Relaxed structures from a DFT study of these cases:
- the reaction Sr(Me2amd)* + F* + H(Me2amd)(g) → Sr(Me2amd)2* + HF(g) (Me2amd = N,N'-dimethylacetamidinate) at a top Sr atom (originally bonded to 7 F) on SrF2(111)
- the reaction Sr(Me2amd)2* → Sr vacancy + Sr(Me2amd)2(g) (Me2amd = N,N'-dimethylacetamidinate) at a top Sr atom (originally bonded to 7 F) on SrF2(111)
- the reaction Sr* + 2 F* → Sr vacancy + SrF2(g) at a top Sr atom (originally bonded to 7 F) on SrF2(111)
- the reaction Sr* + 2 F* + 2 H(Me2amd)(g) → Sr vacancy + Sr(Me2amd)2(g) + 2 HF(g) (Me2amd = N,N'-dimethylacetamidinate) at a top Sr atom (originally bonded to 7 F) on SrF2(111)
- the etch reaction SrF2(s) + 2 H(Me2amd)(g) → Sr(Me2amd)2(g) + 2 HF(g) (Me2amd = N,N'-dimethylacetamidinate) of bulk SrF2 (Fm-3m)
- a top Sr atom (originally bonded to 7 F) carrying 1 Me2amd (the surface has 1 F fewer; Me2amd = N,N'-dimethylacetamidinate) on SrF2(111)
- a top Sr atom (originally bonded to 7 F) carrying 2 Me2amd (the surface has 2 F fewer; Me2amd = N,N'-dimethylacetamidinate) on SrF2(111)

They can include metastable forms and reference structures, such as a clean host or a free molecule. Learned potentials proposed many of the starting structures, and made any amorphous part.

A slab (C8F52H18N4Sr27), relaxed in r2SCAN+rVV10 with the first 18 atoms held:
109
Lattice="12.2258 0 0 6.1129 10.5879 0 0 0 27.5" pbc="T T F"
F 2.039 3.528 6.001
F 6.114 3.528 6.001
F 10.19 3.528 6
F 4.077 7.057 6.001
F 8.152 7.057 6.001
F 12.227 7.057 6.001
F 6.114 10.587 6.001
F 10.19 10.587 6
F 14.265 10.586 6.001
Sr 4.076 2.352 6.808
Sr 8.152 2.352 6.808
Sr 12.227 2.352 6.808
Sr 6.114 5.881 6.809
Sr 10.189 5.881 6.808
Sr 14.265 5.881 6.808
Sr 8.152 9.41 6.808
Sr 12.227 9.41 6.808
Sr 16.302 9.41 6.809
F 6.117 8.234 7.635
F 10.19 8.237 7.643
F 14.261 8.234 7.634
F 2.037 1.178 7.666
F 6.116 1.178 7.666
F 10.189 1.18 7.669
F 4.077 4.701 7.652
F 8.153 4.7 7.653
F 12.226 4.701 7.652
F 4.076 2.344 9.29
F 8.153 2.352 9.292
F 12.225 2.353 9.291
F 6.117 5.868 9.277
F 10.189 5.878 9.28
F 14.263 5.867 9.276
F 8.156 9.426 9.29
F 12.222 9.426 9.29
F 16.302 9.416 9.275
Sr 4.08 4.685 10.132
Sr 8.157 4.688 10.14
Sr 12.221 4.69 10.135
Sr 6.113 8.227 10.09
Sr 10.189 8.246 10.11
Sr 14.265 8.227 10.087
Sr 2.027 1.192 10.154
Sr 6.124 1.195 10.156
Sr 10.189 1.198 10.158
F 4.075 7.04 10.919
F 8.158 7.044 10.93
F 12.222 7.042 10.931
F 4.074 0.05 11.017
F 2.042 3.535 10.999
F 6.114 3.532 11.006
F 10.192 3.532 11.014
F 14.285 10.584 10.956
F 18.316 10.585 10.957
F 6.121 8.186 12.535
F 14.254 8.182 12.532
F 10.193 8.265 12.545
F 8.152 4.646 12.625
F 12.23 4.645 12.623
F 4.08 4.667 12.623
F 1.925 1.241 12.676
F 6.216 1.236 12.676
F 10.186 1.275 12.732
Sr 4.071 7.022 13.376
Sr 8.155 7.059 13.377
Sr 12.231 7.055 13.379
Sr 6.092 10.465 13.434
Sr 14.27 10.462 13.43
Sr 4.076 0.017 13.471
Sr 14.282 3.567 13.523
Sr 6.113 3.559 13.555
Sr 10.198 3.605 13.598
F 10.185 5.979 14.137
F 6.078 5.931 14.202
F 14.288 5.921 14.213
F 16.3 9.297 14.161
F 8.187 9.364 14.185
F 12.192 9.356 14.194
F 4.069 2.353 14.291
N 8.162 3.435 15.437
N 12.246 3.404 15.451
N 8.212 1.145 15.628
H 11.778 5.434 15.562
H 7.702 5.462 15.588
N 12.311 1.114 15.661
H 5.982 9.646 15.997
H 14.109 9.679 15.976
C 8.412 2.332 16.164
C 12.45 2.308 16.203
C 8.219 4.699 16.17
C 12.264 4.675 16.173
H 13.271 5.044 16.411
H 9.237 5.064 16.366
C 6.337 10.54 16.523
C 14.512 10.567 16.477
H 15.566 10.349 16.697
H 7.374 10.331 16.818
H 11.694 4.646 17.111
H 7.694 4.66 17.133
H 7.857 0.047 17.428
H 11.844 0.014 17.436
C 8.932 2.452 17.583
C 12.848 2.45 17.66
H 9.51 3.363 17.72
H 9.56 1.601 17.837
H 13.458 3.337 17.82
H 1.178 1.583 18.007
H 8.106 2.477 18.3
H 11.963 2.549 18.295

A slab (C8F52H18N4Sr27), relaxed in r2SCAN+rVV10 with the first 18 atoms held:
109
Lattice="12.2258 0 0 6.1129 10.5879 0 0 0 27.5" pbc="T T F"
F 2.039 3.528 6.001
F 6.114 3.528 6.001
F 10.19 3.528 6
F 4.077 7.057 6.001
F 8.152 7.057 6.001
F 12.227 7.057 6.001
F 6.114 10.587 6.001
F 10.19 10.587 6
F 14.265 10.586 6.001
Sr 4.076 2.352 6.808
Sr 8.152 2.352 6.808
Sr 12.227 2.352 6.808
Sr 6.114 5.881 6.809
Sr 10.189 5.881 6.808
Sr 14.265 5.881 6.808
Sr 8.152 9.41 6.808
Sr 12.227 9.41 6.808
Sr 16.302 9.41 6.809
F 2.042 1.173 7.643
F 4.075 4.702 7.634
F 6.115 8.237 7.635
F 6.118 1.175 7.666
F 10.186 1.179 7.653
F 8.156 4.702 7.669
F 12.223 4.705 7.652
F 10.191 8.23 7.665
F 14.261 8.236 7.651
F 4.088 2.339 9.29
F 8.153 2.353 9.292
F 12.224 2.353 9.28
F 6.119 5.878 9.275
F 10.189 5.878 9.291
F 14.252 5.887 9.275
F 8.168 9.406 9.289
F 12.22 9.414 9.29
F 16.292 9.421 9.277
Sr 2.049 1.17 10.111
Sr 10.178 1.189 10.14
Sr 4.07 4.709 10.087
Sr 12.211 4.707 10.134
Sr 6.107 8.237 10.09
Sr 14.249 8.248 10.132
Sr 6.135 1.174 10.155
Sr 8.17 4.692 10.158
Sr 10.198 8.215 10.155
F 12.218 0.011 10.931
F 14.248 3.532 10.93
F 16.287 7.065 10.919
F 6.122 3.547 10.954
F 10.194 3.528 11.015
F 8.138 7.037 10.957
F 12.234 7.057 10.998
F 10.232 10.56 11.016
F 14.267 10.585 11.007
F 2.067 1.162 12.545
F 4.026 4.722 12.532
F 6.076 8.264 12.534
F 10.137 1.206 12.626
F 12.177 4.737 12.621
F 14.233 8.256 12.622
F 6.218 1.235 12.676
F 8.236 4.651 12.731
F 10.189 8.101 12.674
Sr 0.004 0 13.379
Sr 14.264 3.534 13.379
Sr 6.007 3.596 13.429
Sr 8.034 7.099 13.434
Sr 16.269 7.072 13.377
Sr 12.269 7.051 13.523
Sr 10.204 10.578 13.471
Sr 10.261 3.499 13.596
Sr 14.289 10.571 13.553
F 12.309 2.298 14.134
F 4.01 2.348 14.193
F 6.015 5.938 14.159
F 14.312 5.881 14.213
F 16.328 9.354 14.203
F 8.129 9.463 14.185
F 12.223 9.403 14.289
N 9.081 1.83 15.435
N 11.124 5.364 15.454
H 10.604 0.414 15.587
N 7.123 3.019 15.635
H 12.638 3.933 15.579
N 9.169 6.561 15.655
H 5.243 3.871 15.982
H 7.277 7.392 15.998
C 10.205 1.246 16.167
C 8.255 2.602 16.164
C 12.229 4.744 16.183
C 10.275 6.093 16.2
H 11.033 1.943 16.358
H 13.058 5.427 16.414
C 6.212 3.768 16.484
C 8.234 7.266 16.516
H 6.556 4.787 16.708
H 8.567 8.274 16.798
H 9.91 0.816 17.132
H 11.915 4.275 17.125
H 5.996 3.261 17.433
H 7.998 6.719 17.438
C 8.628 2.998 17.579
H 9.707 3.048 17.708
C 10.591 6.387 17.654
H 8.204 3.967 17.834
H 11.662 6.404 17.84
H 10.173 7.343 17.96
H 8.245 2.271 18.302
H 10.16 5.62 18.306

A slab (C8F52H18N4Sr27), relaxed in r2SCAN+rVV10 with the first 18 atoms held:
109
Lattice="12.2258 0 0 6.1129 10.5879 0 0 0 27.5" pbc="T T F"
F 2.039 3.528 6.001
F 6.114 3.528 6.001
F 10.19 3.528 6
F 4.077 7.057 6.001
F 8.152 7.057 6.001
F 12.227 7.057 6.001
F 6.114 10.587 6.001
F 10.19 10.587 6
F 14.265 10.586 6.001
Sr 4.076 2.352 6.808
Sr 8.152 2.352 6.808
Sr 12.227 2.352 6.808
Sr 6.114 5.881 6.809
Sr 10.189 5.881 6.808
Sr 14.265 5.881 6.808
Sr 8.152 9.41 6.808
Sr 12.227 9.41 6.808
Sr 16.302 9.41 6.809
F 2.043 1.179 7.648
F 4.079 4.701 7.649
F 6.116 8.233 7.639
F 10.187 8.233 7.649
F 14.261 8.229 7.642
F 6.117 1.179 7.663
F 10.184 1.178 7.657
F 8.155 4.705 7.669
F 12.223 4.704 7.653
F 4.094 2.352 9.295
F 8.148 2.369 9.292
F 12.22 2.352 9.284
F 6.123 5.872 9.282
F 10.186 5.88 9.286
F 14.262 5.863 9.276
F 8.155 9.417 9.289
F 12.221 9.413 9.279
F 16.294 9.406 9.277
Sr 2.044 1.182 10.119
Sr 6.135 1.188 10.146
Sr 10.164 1.192 10.13
Sr 4.088 4.697 10.121
Sr 12.211 4.702 10.14
Sr 6.109 8.227 10.1
Sr 10.195 8.229 10.13
Sr 14.245 8.206 10.11
Sr 8.174 4.717 10.166
F 12.193 0.015 10.933
F 4.071 7.042 10.936
F 14.26 10.551 10.93
F 4.119 0.005 10.985
F 10.183 3.521 11.017
F 14.258 3.545 10.963
F 6.158 3.559 11.027
F 12.213 7.043 10.979
F 8.138 7.059 10.98
F 6.092 8.22 12.548
F 2.073 1.192 12.552
F 4.087 4.674 12.595
F 12.167 4.713 12.617
F 14.236 8.13 12.587
F 10.168 8.173 12.583
F 10.048 1.228 12.656
F 6.229 1.253 12.666
F 8.292 4.772 12.729
Sr 4.1 0.008 13.434
Sr 2.042 3.524 13.426
Sr 4.06 7.02 13.402
Sr 14.257 10.427 13.417
Sr 18.272 10.574 13.355
Sr 6.115 3.579 13.516
Sr 12.206 7.021 13.535
Sr 8.107 7.159 13.475
Sr 10.234 3.504 13.59
F 12.268 2.251 14.102
F 8.061 9.51 14.081
F 6.078 5.933 14.213
F 16.329 9.326 14.182
F 12.202 9.377 14.169
F 4.086 2.358 14.26
F 14.298 5.848 14.271
N 8.136 3.235 15.377
H 8.528 5.289 15.365
N 11.21 5.234 15.5
N 10.139 7.267 15.492
N 8.122 0.96 15.69
H 9.087 9.055 15.735
H 11.928 3.289 15.82
C 8.12 4.536 16.039
H 14.384 9.493 16.025
C 10.912 6.38 16.115
C 8.006 2.17 16.191
C 9.886 8.505 16.225
C 11.962 4.268 16.293
H 7.117 4.881 16.331
H 10.771 9.159 16.269
H 13.029 4.53 16.391
C 14.153 10.407 16.582
H 8.762 4.585 16.926
H 13.154 10.257 17.017
H 11.565 4.142 17.308
H 9.559 8.335 17.258
H 14.877 10.447 17.407
C 11.492 6.698 17.481
H 11.727 7.757 17.568
C 7.735 2.378 17.668
H 12.396 6.132 17.683
H 7.07 3.223 17.834
H 7.295 1.496 18.125
H 8.667 2.596 18.199
H 10.77 6.466 18.27

A slab (C8F52H18N4Sr27), relaxed in r2SCAN+rVV10 with the first 18 atoms held:
109
Lattice="12.2258 0 0 6.1129 10.5879 0 0 0 27.5" pbc="T T F"
F 2.039 3.528 6.001
F 6.114 3.528 6.001
F 10.19 3.528 6
F 4.077 7.057 6.001
F 8.152 7.057 6.001
F 12.227 7.057 6.001
F 6.114 10.587 6.001
F 10.19 10.587 6
F 14.265 10.586 6.001
Sr 4.076 2.352 6.808
Sr 8.152 2.352 6.808
Sr 12.227 2.352 6.808
Sr 6.114 5.881 6.809
Sr 10.189 5.881 6.808
Sr 14.265 5.881 6.808
Sr 8.152 9.41 6.808
Sr 12.227 9.41 6.808
Sr 16.302 9.41 6.809
F 2.043 1.179 7.648
F 4.079 4.701 7.649
F 6.116 8.233 7.639
F 10.187 8.233 7.65
F 14.261 8.229 7.642
F 6.117 1.179 7.663
F 10.184 1.178 7.656
F 8.155 4.705 7.669
F 12.223 4.704 7.653
F 4.094 2.353 9.295
F 8.148 2.37 9.292
F 12.22 2.353 9.284
F 6.123 5.872 9.282
F 10.185 5.88 9.286
F 14.262 5.864 9.275
F 8.155 9.418 9.289
F 12.221 9.413 9.279
F 16.294 9.407 9.276
Sr 2.045 1.182 10.119
Sr 6.135 1.189 10.146
Sr 10.165 1.192 10.129
Sr 4.088 4.698 10.122
Sr 12.211 4.703 10.139
Sr 6.109 8.228 10.1
Sr 10.195 8.229 10.132
Sr 14.245 8.206 10.11
Sr 8.174 4.717 10.166
F 12.193 0.015 10.933
F 4.071 7.043 10.937
F 14.26 10.552 10.928
F 4.12 0.005 10.986
F 10.183 3.522 11.016
F 14.258 3.546 10.962
F 6.157 3.559 11.028
F 12.213 7.043 10.978
F 8.138 7.059 10.979
F 6.092 8.221 12.549
F 2.073 1.193 12.551
F 4.086 4.676 12.595
F 12.166 4.715 12.616
F 14.236 8.131 12.586
F 10.168 8.172 12.583
F 10.048 1.228 12.655
F 6.228 1.253 12.665
F 8.29 4.771 12.729
Sr 4.099 0.008 13.435
Sr 2.041 3.526 13.425
Sr 4.059 7.022 13.405
Sr 14.256 10.427 13.414
Sr 18.273 10.576 13.354
Sr 6.114 3.58 13.517
Sr 12.207 7.022 13.535
Sr 8.107 7.158 13.476
Sr 10.235 3.504 13.59
F 12.268 2.253 14.1
F 8.062 9.511 14.077
F 6.078 5.933 14.215
F 16.329 9.329 14.183
F 12.199 9.377 14.168
F 4.084 2.358 14.26
F 14.298 5.85 14.271
N 8.134 3.228 15.375
H 8.536 5.28 15.359
N 11.217 5.228 15.502
N 10.13 7.253 15.492
N 8.109 0.953 15.688
H 9.056 9.028 15.741
H 11.954 3.289 15.823
C 8.127 4.53 16.036
H 14.382 9.487 16.019
C 10.915 6.374 16.114
C 8.004 2.163 16.19
C 9.861 8.485 16.23
C 11.975 4.268 16.298
H 7.128 4.88 16.333
H 10.736 9.151 16.276
H 13.038 4.54 16.403
C 14.138 10.398 16.576
H 8.774 4.576 16.92
H 13.134 10.242 16.996
H 11.573 4.138 17.31
H 9.537 8.307 17.262
H 14.851 10.44 17.41
C 11.5 6.703 17.475
H 11.733 7.763 17.553
C 7.749 2.371 17.67
H 12.405 6.139 17.678
H 7.098 3.225 17.846
H 7.3 1.494 18.127
H 8.689 2.572 18.193
H 10.781 6.476 18.269

A molecule (C8H18N4Sr), relaxed in r2SCAN+rVV10:
31
C8H18N4Sr
Sr 0.025 -0.019 0.014
N 1.503 -0.814 -1.823
C 2.129 -1.948 -2.461
C 1.69 0.413 -2.315
C 2.545 0.673 -3.534
N 1.092 1.434 -1.694
C 1.283 2.768 -2.211
H 1.861 -2.853 -1.914
H 3.227 -1.897 -2.467
H 1.806 -2.101 -3.501
H 3.359 1.356 -3.282
H 1.954 1.17 -4.307
H 2.971 -0.232 -3.953
H 2.333 3.093 -2.208
H 0.914 2.897 -3.239
H 0.732 3.474 -1.587
N -2.181 -0.462 1.073
C -3.591 -0.699 0.866
C -1.688 -0.429 2.313
C -2.556 -0.629 3.534
N -0.378 -0.211 2.46
C 0.174 -0.173 3.793
H -3.794 -0.697 -0.207
H -3.934 -1.67 1.25
H -4.236 0.072 1.31
H -2.214 -1.5 4.098
H -2.466 0.228 4.204
H -3.604 -0.769 3.289
H 0.033 -1.108 4.353
H 1.25 -0.001 3.729
H -0.24 0.634 4.415
